Relaxed crystal structures

PtO2 (R-3m), relaxed in r2SCAN+rVV10:
{"group": "R-3m", "cell": {"a": 3.116, "c": 12.64}, "sites": [["Pt", "3a", 0, 0, 0], ["O", "6c", 0, 0, 0.2592]]}

PbBr2 (R-3m), relaxed in r2SCAN+rVV10:
{"group": "R-3m", "cell": {"a": 4.43, "c": 18.617}, "sites": [["Pb", "3a", 0, 0, 0], ["Br", "6c", 0, 0, 0.2448]]}

MgCl2 (R-3m), relaxed in PBE:
{"group": "R-3m", "cell": {"a": 3.675, "c": 20.351}, "sites": [["Mg", "3a", 0, 0, 0], ["Cl", "6c", 0, 0, 0.2659]]}

PdO2 (R-3m), relaxed in PBE:
{"group": "R-3m", "cell": {"a": 3.086, "c": 15.443}, "sites": [["Pd", "3a", 0, 0, 0], ["O", "6c", 0, 0, 0.2703]]}

HgCl2 (R-3m), relaxed in r2SCAN+rVV10:
{"group": "R-3m", "cell": {"a": 3.903, "c": 17.332}, "sites": [["Hg", "3a", 0, 0, 0], ["Cl", "6c", 0, 0, 0.2492]]}
